Relaxed structures from a DFT study of the gas-phase silylation NbBr5 + Si2H6 → Nb(SiH3)Br4 + SiH3Br

They can include metastable forms and fragments. Learned potentials proposed many of the starting structures.

A free molecule (4 Br, 3 H, 1 Nb and 1 Si atoms, singlet), relaxed in ωB97X-D3(BJ):
9
pbc="F F F"
Nb -0.48 0.478 0.984
Br 0.646 2.239 2.141
Br -1.423 1.803 -0.829
Br -2.598 -0.43 1.684
Br 0.829 -1.389 1.836
Si 0.649 -0.493 -1.143
H -0.386 -1.504 -1.499
H 1.948 -1.17 -0.915
H 0.815 0.467 -2.26
